Relaxed structures from a DFT study of CH3F adsorbed on Pt(111)

They can include metastable forms and reference structures, such as a clean host or a free molecule. Learned potentials proposed many of the starting structures, and made any amorphous part.

A slab (CFH3Pt76), relaxed in rev-vdW-DF2 with the first 38 atoms held:
81
Lattice="12.1874 0 0 -6.0937 10.5546 0 0 0 25" pbc="T T F"
Pt 0 0 6
Pt 4.811 0.555 6
Pt 9.622 1.111 6
Pt 2.245 1.667 6
Pt 7.056 2.222 6
Pt -0.321 2.777 6
Pt 4.49 3.333 6
Pt 9.301 3.889 6
Pt 1.924 4.444 6
Pt 6.735 5 6
Pt -0.641 5.555 6
Pt 4.169 6.111 6
Pt -3.207 6.666 6
Pt 1.604 7.222 6
Pt 6.414 7.777 6
Pt -0.962 8.333 6
Pt 3.849 8.888 6
Pt -3.528 9.444 6
Pt 1.283 9.999 6
Pt 3.207 0.37 8.283
Pt 8.018 0.926 8.283
Pt 0.641 1.481 8.283
Pt 5.452 2.037 8.283
Pt 10.263 2.592 8.283
Pt 2.886 3.148 8.283
Pt 7.697 3.703 8.283
Pt 0.321 4.259 8.283
Pt 5.132 4.814 8.283
Pt -2.245 5.37 8.283
Pt 2.566 5.925 8.283
Pt 7.377 6.481 8.283
Pt 0 7.036 8.283
Pt 4.811 7.592 8.283
Pt -2.566 8.147 8.283
Pt 2.245 8.703 8.283
Pt -5.132 9.258 8.283
Pt -0.321 9.814 8.283
Pt 4.49 10.369 8.283
Pt 1.607 0.182 10.543
Pt 6.416 0.739 10.542
Pt 11.228 1.292 10.544
Pt 3.851 1.85 10.544
Pt 8.662 2.404 10.544
Pt 1.285 2.959 10.542
Pt 6.097 3.516 10.544
Pt -1.28 4.069 10.542
Pt 3.531 4.626 10.543
Pt 8.343 5.182 10.544
Pt 0.965 5.738 10.544
Pt 5.778 6.293 10.542
Pt -1.601 6.848 10.543
Pt 3.21 7.404 10.544
Pt -4.165 7.96 10.544
Pt 0.645 8.515 10.544
Pt 5.457 9.07 10.543
Pt -1.922 9.628 10.542
Pt 2.89 10.182 10.543
Pt 0.009 0.007 12.838
Pt 4.82 0.562 12.838
Pt 9.631 1.119 12.839
Pt 2.254 1.673 12.837
Pt 7.064 2.23 12.839
Pt -0.312 2.784 12.837
Pt 4.5 3.339 12.838
Pt 9.309 3.895 12.838
Pt 1.934 4.447 12.835
Pt 6.745 5.006 12.838
Pt -0.636 5.56 12.835
Pt 4.182 6.115 12.835
Pt -3.2 6.673 12.839
Pt 1.614 7.227 12.836
Pt 6.424 7.784 12.837
Pt -0.959 8.34 12.833
Pt 3.86 8.898 12.835
Pt -3.52 9.451 12.838
Pt 1.292 10.011 12.833
F 1.558 7.257 15.681
H -0.306 8.072 15.857
H 1.078 9.227 15.91
C 0.715 8.241 16.231
H 0.752 8.146 17.324

A slab (CFH3Pt76), relaxed in rev-vdW-DF2 with the first 38 atoms held:
81
Lattice="12.1874 0 0 -6.0937 10.5546 0 0 0 25" pbc="T T F"
Pt 0 0 6
Pt 4.811 0.555 6
Pt 9.622 1.111 6
Pt 2.245 1.667 6
Pt 7.056 2.222 6
Pt -0.321 2.777 6
Pt 4.49 3.333 6
Pt 9.301 3.889 6
Pt 1.924 4.444 6
Pt 6.735 5 6
Pt -0.641 5.555 6
Pt 4.169 6.111 6
Pt -3.207 6.666 6
Pt 1.604 7.222 6
Pt 6.414 7.777 6
Pt -0.962 8.333 6
Pt 3.849 8.888 6
Pt -3.528 9.444 6
Pt 1.283 9.999 6
Pt 3.207 0.37 8.283
Pt 8.018 0.926 8.283
Pt 0.641 1.481 8.283
Pt 5.452 2.037 8.283
Pt 10.263 2.592 8.283
Pt 2.886 3.148 8.283
Pt 7.697 3.703 8.283
Pt 0.321 4.259 8.283
Pt 5.132 4.814 8.283
Pt -2.245 5.37 8.283
Pt 2.566 5.925 8.283
Pt 7.377 6.481 8.283
Pt 0 7.036 8.283
Pt 4.811 7.592 8.283
Pt -2.566 8.147 8.283
Pt 2.245 8.703 8.283
Pt -5.132 9.258 8.283
Pt -0.321 9.814 8.283
Pt 4.49 10.369 8.283
Pt 1.607 0.183 10.544
Pt 6.417 0.738 10.544
Pt 11.23 1.294 10.542
Pt 3.851 1.849 10.543
Pt 8.662 2.405 10.544
Pt 1.287 2.961 10.543
Pt 6.097 3.516 10.544
Pt -1.278 4.071 10.542
Pt 3.53 4.628 10.542
Pt 8.341 5.183 10.543
Pt 0.965 5.738 10.543
Pt 5.774 6.295 10.542
Pt -1.601 6.848 10.544
Pt 3.209 7.405 10.544
Pt -4.167 7.96 10.544
Pt 0.643 8.514 10.542
Pt 5.455 9.072 10.544
Pt -1.922 9.625 10.542
Pt 2.89 10.182 10.543
Pt 0.009 0.008 12.839
Pt 4.815 0.561 12.834
Pt 9.634 1.116 12.833
Pt 2.251 1.675 12.838
Pt 7.061 2.23 12.835
Pt -0.313 2.786 12.838
Pt 4.494 3.342 12.835
Pt 9.312 3.901 12.833
Pt 1.932 4.452 12.838
Pt 6.744 5.012 12.835
Pt -0.633 5.563 12.838
Pt 4.178 6.119 12.837
Pt -3.199 6.676 12.839
Pt 1.612 7.229 12.838
Pt 6.422 7.786 12.838
Pt -0.954 8.341 12.837
Pt 3.857 8.895 12.839
Pt -3.521 9.451 12.838
Pt 1.292 10.003 12.835
F 7.105 2.203 15.678
H 9.033 1.548 15.824
H 8.786 3.331 15.938
C 8.393 2.346 16.228
H 8.306 2.264 17.319

A slab (CFH3Pt76), relaxed in rev-vdW-DF2 with the first 38 atoms held:
81
Lattice="12.1874 0 0 -6.0937 10.5546 0 0 0 25" pbc="T T F"
Pt 0 0 6
Pt 4.811 0.555 6
Pt 9.622 1.111 6
Pt 2.245 1.667 6
Pt 7.056 2.222 6
Pt -0.321 2.777 6
Pt 4.49 3.333 6
Pt 9.301 3.889 6
Pt 1.924 4.444 6
Pt 6.735 5 6
Pt -0.641 5.555 6
Pt 4.169 6.111 6
Pt -3.207 6.666 6
Pt 1.604 7.222 6
Pt 6.414 7.777 6
Pt -0.962 8.333 6
Pt 3.849 8.888 6
Pt -3.528 9.444 6
Pt 1.283 9.999 6
Pt 3.207 0.37 8.283
Pt 8.018 0.926 8.283
Pt 0.641 1.481 8.283
Pt 5.452 2.037 8.283
Pt 10.263 2.592 8.283
Pt 2.886 3.148 8.283
Pt 7.697 3.703 8.283
Pt 0.321 4.259 8.283
Pt 5.132 4.814 8.283
Pt -2.245 5.37 8.283
Pt 2.566 5.925 8.283
Pt 7.377 6.481 8.283
Pt 0 7.036 8.283
Pt 4.811 7.592 8.283
Pt -2.566 8.147 8.283
Pt 2.245 8.703 8.283
Pt -5.132 9.258 8.283
Pt -0.321 9.814 8.283
Pt 4.49 10.369 8.283
Pt 1.606 0.184 10.543
Pt 6.418 0.737 10.544
Pt 11.228 1.294 10.544
Pt 3.851 1.849 10.544
Pt 8.662 2.404 10.542
Pt 1.286 2.961 10.543
Pt 6.096 3.513 10.541
Pt -1.279 4.071 10.543
Pt 3.532 4.627 10.544
Pt 8.342 5.183 10.544
Pt 0.967 5.738 10.542
Pt 5.776 6.293 10.542
Pt -1.601 6.849 10.544
Pt 3.212 7.405 10.544
Pt -4.165 7.96 10.544
Pt 0.646 8.515 10.543
Pt 5.455 9.073 10.541
Pt -1.921 9.627 10.543
Pt 2.89 10.182 10.544
Pt 0.009 0.008 12.838
Pt 4.82 0.564 12.838
Pt 9.631 1.118 12.838
Pt 2.254 1.675 12.838
Pt 7.065 2.23 12.838
Pt -0.311 2.784 12.838
Pt 4.498 3.34 12.838
Pt 9.311 3.893 12.835
Pt 1.934 4.451 12.838
Pt 6.74 5.004 12.832
Pt -0.629 5.561 12.835
Pt 4.177 6.118 12.839
Pt -3.197 6.674 12.837
Pt 1.613 7.229 12.837
Pt 6.418 7.786 12.833
Pt -0.951 8.344 12.835
Pt 3.857 8.896 12.838
Pt -3.519 9.455 12.835
Pt 1.293 10.007 12.838
F -3.274 6.636 15.685
H 7.225 5.503 15.858
H 6.992 7.291 15.901
C 7.628 6.456 16.229
H 7.723 6.442 17.323

A slab (CFH3Pt76), relaxed in rev-vdW-DF2 with the first 38 atoms held:
81
Lattice="12.1874 0 0 -6.0937 10.5546 0 0 0 25" pbc="T T F"
Pt 0 0 6
Pt 4.811 0.555 6
Pt 9.622 1.111 6
Pt 2.245 1.667 6
Pt 7.056 2.222 6
Pt -0.321 2.777 6
Pt 4.49 3.333 6
Pt 9.301 3.889 6
Pt 1.924 4.444 6
Pt 6.735 5 6
Pt -0.641 5.555 6
Pt 4.169 6.111 6
Pt -3.207 6.666 6
Pt 1.604 7.222 6
Pt 6.414 7.777 6
Pt -0.962 8.333 6
Pt 3.849 8.888 6
Pt -3.528 9.444 6
Pt 1.283 9.999 6
Pt 3.207 0.37 8.283
Pt 8.018 0.926 8.283
Pt 0.641 1.481 8.283
Pt 5.452 2.037 8.283
Pt 10.263 2.592 8.283
Pt 2.886 3.148 8.283
Pt 7.697 3.703 8.283
Pt 0.321 4.259 8.283
Pt 5.132 4.814 8.283
Pt -2.245 5.37 8.283
Pt 2.566 5.925 8.283
Pt 7.377 6.481 8.283
Pt 0 7.036 8.283
Pt 4.811 7.592 8.283
Pt -2.566 8.147 8.283
Pt 2.245 8.703 8.283
Pt -5.132 9.258 8.283
Pt -0.321 9.814 8.283
Pt 4.49 10.369 8.283
Pt 1.607 0.183 10.544
Pt 6.419 0.739 10.542
Pt 11.228 1.294 10.542
Pt 3.851 1.849 10.544
Pt 8.664 2.405 10.544
Pt 1.286 2.96 10.544
Pt 6.098 3.516 10.542
Pt -1.28 4.073 10.542
Pt 3.531 4.628 10.543
Pt 8.342 5.183 10.543
Pt 0.964 5.739 10.542
Pt 5.776 6.293 10.544
Pt -1.601 6.85 10.544
Pt 3.21 7.405 10.544
Pt -4.167 7.959 10.542
Pt 0.644 8.516 10.544
Pt 5.455 9.069 10.542
Pt -1.921 9.627 10.543
Pt 2.89 10.182 10.544
Pt 0.003 0.007 12.832
Pt 4.822 0.562 12.835
Pt 9.629 1.12 12.839
Pt 2.255 1.677 12.836
Pt 7.065 2.23 12.837
Pt -0.316 2.787 12.835
Pt 4.502 3.345 12.835
Pt 9.309 3.898 12.838
Pt 1.933 4.457 12.835
Pt 6.745 5.008 12.838
Pt -0.633 5.564 12.837
Pt 4.179 6.121 12.838
Pt -3.199 6.674 12.838
Pt 1.612 7.231 12.838
Pt 6.423 7.786 12.838
Pt -0.953 8.34 12.839
Pt 3.857 8.896 12.838
Pt -3.517 9.447 12.833
Pt 1.292 10.007 12.838
F 2.178 1.62 15.684
H 0.547 0.4 15.818
H -3.936 10.15 15.938
C 1.566 0.476 16.227
H 1.541 0.591 17.319

A slab (CFH3Pt76), relaxed in rev-vdW-DF2 with the first 38 atoms held:
81
Lattice="12.1874 0 0 -6.0937 10.5546 0 0 0 25" pbc="T T F"
Pt 0 0 6
Pt 4.811 0.555 6
Pt 9.622 1.111 6
Pt 2.245 1.667 6
Pt 7.056 2.222 6
Pt -0.321 2.777 6
Pt 4.49 3.333 6
Pt 9.301 3.889 6
Pt 1.924 4.444 6
Pt 6.735 5 6
Pt -0.641 5.555 6
Pt 4.169 6.111 6
Pt -3.207 6.666 6
Pt 1.604 7.222 6
Pt 6.414 7.777 6
Pt -0.962 8.333 6
Pt 3.849 8.888 6
Pt -3.528 9.444 6
Pt 1.283 9.999 6
Pt 3.207 0.37 8.283
Pt 8.018 0.926 8.283
Pt 0.641 1.481 8.283
Pt 5.452 2.037 8.283
Pt 10.263 2.592 8.283
Pt 2.886 3.148 8.283
Pt 7.697 3.703 8.283
Pt 0.321 4.259 8.283
Pt 5.132 4.814 8.283
Pt -2.245 5.37 8.283
Pt 2.566 5.925 8.283
Pt 7.377 6.481 8.283
Pt 0 7.036 8.283
Pt 4.811 7.592 8.283
Pt -2.566 8.147 8.283
Pt 2.245 8.703 8.283
Pt -5.132 9.258 8.283
Pt -0.321 9.814 8.283
Pt 4.49 10.369 8.283
Pt 1.606 0.184 10.542
Pt 6.418 0.739 10.543
Pt 11.228 1.293 10.543
Pt 3.85 1.851 10.542
Pt 8.662 2.403 10.544
Pt 1.285 2.961 10.544
Pt 6.096 3.515 10.544
Pt -1.281 4.07 10.542
Pt 3.531 4.627 10.544
Pt 8.342 5.18 10.542
Pt 0.966 5.737 10.543
Pt 5.777 6.293 10.544
Pt -1.601 6.849 10.544
Pt 3.212 7.404 10.542
Pt -4.167 7.959 10.543
Pt 0.644 8.515 10.544
Pt 5.457 9.071 10.544
Pt -1.921 9.626 10.544
Pt 2.891 10.181 10.542
Pt 0.008 0.008 12.838
Pt 4.82 0.568 12.833
Pt 9.631 1.118 12.838
Pt 2.254 1.673 12.838
Pt 7.065 2.23 12.839
Pt -0.312 2.784 12.837
Pt 4.499 3.341 12.839
Pt 9.309 3.895 12.837
Pt 1.934 4.45 12.838
Pt 6.743 5.006 12.838
Pt -0.632 5.558 12.835
Pt 4.179 6.117 12.838
Pt -3.202 6.671 12.835
Pt 1.616 7.226 12.835
Pt 6.422 7.784 12.839
Pt -0.952 8.337 12.836
Pt 3.857 8.895 12.837
Pt -3.525 9.451 12.832
Pt 1.294 10.009 12.835
F -1.001 8.384 15.682
H -2.806 9.319 15.873
H -1.352 10.387 15.867
C -1.769 9.433 16.222
H -1.714 9.364 17.316
